Relaxed structures from a DFT study of the aqueous cleavage of the Si-O bond of SiF3-OSi(NH2)3 (a cluster model of silicon oxynitride) by water; 3 further explicit waters

They can include metastable forms and fragments. Learned potentials proposed many of the starting structures.

The reactants' complex (3 F, 14 H, 3 N, 5 O and 2 Si atoms, singlet), relaxed in B3LYP-D4 in a continuum of water:
27
pbc="F F F"
N 1.752 0.043 -0.432
Si 0.797 -0.413 0.914
N 1.04 0.745 2.16
N 1.008 -2.105 1.093
O -0.825 -0.263 0.619
Si -2.383 -0.402 0.499
F -2.911 -1.632 1.359
F -2.908 -0.67 -0.971
F -3.158 0.865 1.055
O -0.25 -2.891 -1.508
O -0.1 -0.149 -2.564
O 0 3.04 0.766
O -1.514 2.069 -1.405
H 2.423 -0.632 -0.797
H 2.149 0.982 -0.461
H 1.999 0.913 2.468
H 0.427 0.708 2.975
H 1.957 -2.466 1.194
H 0.387 -2.603 1.732
H 0.213 -2.708 -0.661
H -0.257 -2.03 -1.972
H 0.326 -0.023 -3.424
H 0.62 -0.025 -1.893
H 0.412 2.311 1.295
H 0.742 3.604 0.501
H -1.02 1.357 -1.86
H -0.924 2.376 -0.682

The products' complex (3 F, 14 H, 3 N, 5 O and 2 Si atoms, singlet), relaxed in B3LYP-D4 in a continuum of water:
27
pbc="F F F"
N -0.59 1.18 -0.743
Si -1.804 -0.123 -1.205
N -1.863 0.052 -2.886
N -3.325 0.14 -0.535
O -1.204 -1.459 -0.501
Si 1.358 0.183 2.593
F 0.488 -0.51 3.891
F 2.242 0.896 1.316
F 2.283 1.01 3.664
O 1.886 -1.321 2.082
O -0.024 0.918 2.002
O 1.387 -1.991 -0.564
O 2.152 0.561 -1.386
H 0.341 1.046 -1.187
H -0.908 2.123 -0.992
H -1.03 0.249 -3.437
H -2.562 -0.442 -3.437
H -3.978 0.826 -0.904
H -3.577 -0.183 0.395
H 1.574 -2.051 2.638
H -0.406 1.17 0.288
H 1.626 -1.82 0.377
H -0.825 0.716 2.508
H 1.75 -1.21 -1.035
H -0.227 -1.679 -0.553
H 2.853 0.945 -1.934
H 2.382 0.772 -0.457

An intermediate (3 F, 14 H, 3 N, 5 O and 2 Si atoms, singlet), relaxed in B3LYP-D4 in a continuum of water:
27
pbc="F F F"
N 1.282 -0.345 0.972
Si 1.125 0.546 -0.622
N 2.283 0.057 -1.74
N 1.25 2.179 -0.134
O -0.334 0.124 -1.139
Si -1.839 -0.55 -1.072
F -2.579 0.96 -0.788
F -2.657 -0.65 -2.484
F -1.199 -2.126 -1.399
O -2.462 -1.09 0.381
O -1.077 0.331 2.449
O -1.363 2.727 1.002
O 0.841 -3.046 0.184
H 0.501 -0.102 1.629
H 2.168 -0.166 1.459
H 3.234 0.419 -1.727
H 2.205 -0.812 -2.264
H 1.363 2.884 -0.864
H 1.876 2.399 0.642
H -1.661 -0.209 1.877
H -2.289 -2.026 0.561
H -1.2 1.243 2.097
H 1.558 -3.411 -0.356
H -1.914 2.239 0.36
H -0.455 2.645 0.624
H 1.222 -1.377 0.802
H 0.122 -2.843 -0.45

An intermediate (3 F, 14 H, 3 N, 5 O and 2 Si atoms, singlet), relaxed in B3LYP-D4 in a continuum of water:
27
pbc="F F F"
N -1.448 -2.202 -1.584
Si -0.786 -1.315 -0.286
N -1.596 -1.174 1.242
N 0.754 -2.008 0.075
O -0.703 0.24 -0.787
Si -0.3 1.378 -1.873
F 0.823 1.041 -3.005
F -1.526 1.039 -2.959
F -0.89 2.878 -1.641
O 1.136 1.945 -0.836
O 0.5 2.723 1.554
O 2.729 -0.051 -0.349
O 0.09 0.391 2.845
H -2.2 -1.801 -2.142
H -1.544 -3.213 -1.52
H -2.463 -0.634 1.237
H -1.77 -2.049 1.74
H 0.962 -2.225 1.049
H 1.076 -2.771 -0.52
H 0.874 2.287 0.087
H 1.817 1.208 -0.674
H 0.304 1.888 2.061
H -0.322 3.236 1.573
H 3.269 -0.32 -1.108
H -0.538 -0.182 2.319
H -0.314 0.476 3.722
H 2.065 -0.787 -0.219

An intermediate (3 F, 14 H, 3 N, 5 O and 2 Si atoms, singlet), relaxed in B3LYP-D4 in a continuum of water:
27
pbc="F F F"
N 0.032 -1.97 0.8
Si 1.074 -0.592 0.931
N 0.535 0.25 2.294
N 2.767 -0.722 1.012
O 0.772 0.246 -0.525
Si 0.838 -0.251 -2.35
F 1.563 1.187 -2.585
F 1.73 -1.514 -1.826
F 1.085 -0.679 -3.941
O -2.57 1.863 0.701
O -0.785 -0.371 -2.448
O -2.254 -0.707 -0.156
O -0.129 2.578 -0.152
H 0.212 -2.614 0.028
H -0.072 -2.519 1.654
H 1.065 1.025 2.685
H -0.449 0.297 2.545
H 3.305 -0.921 0.172
H 3.2 -1.143 1.831
H -1.058 2.409 0.171
H -2.519 0.902 0.472
H -1.543 -1.254 0.287
H -1.328 -0.392 -1.623
H -3.018 -1.293 -0.271
H -2.654 1.893 1.666
H 0.425 1.219 -0.391
H -0.222 3.074 -0.98

An intermediate (3 F, 14 H, 3 N, 5 O and 2 Si atoms, singlet), relaxed in B3LYP-D4 in a continuum of water:
27
pbc="F F F"
N 1.15 1.235 -1.724
Si 0.274 -0.357 -1.334
N -0.137 -1.158 -2.76
N 1.417 -1.298 -0.467
O -1.002 0.111 -0.521
Si -1.647 0.948 0.855
F -2.36 1.631 2.249
F -3.19 0.902 0.143
F -1.302 2.472 0.212
O -2.154 -0.799 1.617
O 1.96 2.148 0.809
O -0.293 -2.643 1.355
O -0.138 0.774 1.711
H 1.928 1.109 -2.382
H 0.518 1.93 -2.139
H -0.992 -0.935 -3.265
H 0.561 -1.585 -3.364
H 1.938 -2.004 -0.989
H 2.049 -0.822 0.178
H -2.961 -1.156 1.21
H -1.446 -1.513 1.531
H 2.76 1.705 1.129
H 1.547 1.665 -0.851
H 0.179 -2.79 2.189
H 1.198 1.648 1.22
H -0.233 1.011 2.644
H 0.374 -2.23 0.743
